Relaxed structures: I4/mcm CuAl2(110) on R-3c RhF3(0001)

2 cells of CuAl2(110) on 2 of RhF3(0001), with [001] along [11-20]; the film is strained by +1.0% and −1.1% in the plane and +0.2% along its normal. The learned potential PET-MAD placed the film on the substrate, for up to three pairs of terminations. DFT then relaxed up to 6 Å on each side of the interface, with the rest of the substrate held and the rest of the film rigid, and the same atoms of each slab alone.

The interface (24 Al, 12 Cu, 60 F and 20 Rh atoms), relaxed in r2SCAN+rVV10:
116
Lattice="-2.4186 4.189 0 -7.2556 -4.189 0 0 0 48" pbc="T T F"
F -8.455 0.056 6.839
F -5.665 0.675 6.879
Rh -6.827 -0.967 7.04
F -7.96 -2.61 7.218
F -3.355 2.965 7.24
F -5.062 -1.779 7.262
F -3.136 -0.116 7.348
Rh -0.089 0.044 8.286
Rh -4.674 -0.177 8.354
F -4.05 1.367 9.448
F -1.677 2.801 9.425
F -6.4 -2.764 9.459
F -6.401 -0.036 9.545
F -3.862 -1.394 9.648
F -1.582 -0.015 9.569
Rh -7.231 1.384 10.642
Rh -2.435 1.405 10.612
F -5.629 -1.371 11.763
F -8.091 0 11.763
F -3.254 0 11.763
F -5.629 1.371 11.763
F -0.791 1.371 11.763
F -3.21 2.818 11.763
Rh -7.256 -1.396 12.892
Rh -2.419 -1.396 12.892
F -6.42 -2.793 14.02
F -4.046 -1.422 14.02
F -6.464 0.026 14.02
F -1.627 0.026 14.02
F -4.001 1.396 14.02
F -1.627 2.767 14.02
Rh -4.837 0 15.149
Rh 0 0 15.149
F -8.047 -2.767 16.277
F -5.673 -1.396 16.277
F -8.047 -0.025 16.277
F -3.21 -0.025 16.277
F -5.629 1.422 16.277
F -3.254 2.793 16.277
Rh -4.837 -2.793 17.406
Rh -2.418 1.396 17.406
F -6.464 -2.818 18.534
F -4.046 -1.371 18.534
F -6.42 0 18.534
F -1.583 0 18.534
F -4.046 1.371 18.534
F -1.627 2.818 18.534
Rh -7.256 -1.396 19.663
Rh -2.418 -1.396 19.663
F -5.629 -1.422 20.791
F -8.047 0.026 20.791
F -3.21 0.025 20.791
F -5.673 1.396 20.791
F -0.836 1.396 20.791
F -3.21 2.767 20.791
Rh -4.837 0 21.92
Rh 0 0 21.92
F -6.397 -2.742 22.981
F -3.944 -1.411 22.969
F -6.486 -0.05 23.035
F -1.664 -0.014 23.024
F -1.647 2.765 23.06
F -4.141 1.375 23.187
Rh -4.801 -2.751 24.116
Rh -2.455 1.37 24.245
F -5.52 -1.211 25.077
F -0.703 1.202 25.076
F -8.066 0.265 25.495
F -5.686 1.498 25.456
F -3.191 2.749 25.468
F -3.043 0.098 25.647
Rh -7.143 -1.568 26.101
Al -5.577 1.637 27.182
Rh -1.821 -0.658 27.327
F -6.285 -0.07 27.35
F -1.432 2.077 27.285
F -4.817 -1.962 27.625
Al -2.135 2.87 28.663
Al -5.634 -0.855 28.874
F -7.499 -1.155 29.159
Rh -3.971 1.23 29.211
F -7.03 -3.895 29.559
Al -2.542 -0.718 29.593
F -5.283 -2.114 29.993
Al -5.121 0.689 31.227
Al -7.4 -3.565 31.309
Cu -2.628 0.651 31.761
Cu -3.845 2.733 31.838
Cu -6.245 -1.438 32.085
Cu -7.446 0.64 32.158
Al -8.688 -1.489 32.659
Al -3.818 -1.403 32.762
Al -1.446 -0.045 34.003
Al -3.859 1.337 33.99
Al -6.367 -2.889 34.14
Al -6.171 -0.008 34.164
Al -8.701 -1.45 35.44
Al -3.864 -1.45 35.44
Cu -6.284 -1.45 36.212
Cu -7.493 0.645 36.211
Cu -2.656 0.645 36.211
Cu -3.865 2.739 36.212
Al -7.492 -3.545 36.966
Al -5.073 0.644 36.966
Al -5.053 -2.136 38.3
Al -7.514 -0.766 38.3
Al -2.677 -0.766 38.3
Al -2.635 2.053 38.3
Al -7.493 -3.544 39.696
Al -5.074 0.645 39.696
Cu -6.283 -1.451 40.407
Cu -7.493 0.644 40.407
Cu -2.656 0.644 40.407
Cu -3.865 2.738 40.407
Al -8.702 -1.448 40.83
Al -3.865 -1.448 40.83

The strained slab of I4/mcm CuAl2(110) alone (24 Al and 12 Cu atoms), relaxed in r2SCAN+rVV10:
36
Lattice="-2.4186 4.189 0 -7.2556 -4.189 0 0 0 24" pbc="T T F"
Al -5.182 -1.938 6.518
Al -7.645 -0.567 6.518
Al -2.808 -0.567 6.518
Al -2.763 2.251 6.518
Al -7.622 -3.347 7.768
Al -5.203 0.842 7.77
Cu -6.413 -1.252 8.65
Cu -3.994 2.937 8.65
Cu -7.622 0.842 8.65
Cu -2.784 0.842 8.65
Al -8.831 -1.252 9.327
Al -3.994 -1.252 9.327
Al -6.462 -2.679 10.752
Al -6.359 0.173 10.752
Al -1.522 0.173 10.752
Al -4.044 1.51 10.752
Al -8.827 -1.253 12.088
Al -3.99 -1.253 12.088
Cu -6.41 -1.254 12.86
Cu -7.619 0.841 12.859
Cu -2.782 0.841 12.859
Cu -3.991 2.935 12.86
Al -7.618 -3.348 13.614
Al -5.199 0.841 13.614
Al -5.179 -1.939 14.948
Al -7.64 -0.57 14.947
Al -2.803 -0.57 14.947
Al -2.761 2.249 14.948
Al -7.619 -3.348 16.344
Al -5.2 0.841 16.344
Cu -6.409 -1.255 17.055
Cu -7.619 0.841 17.055
Cu -2.782 0.841 17.055
Cu -3.991 2.934 17.055
Al -8.828 -1.251 17.477
Al -3.991 -1.251 17.477
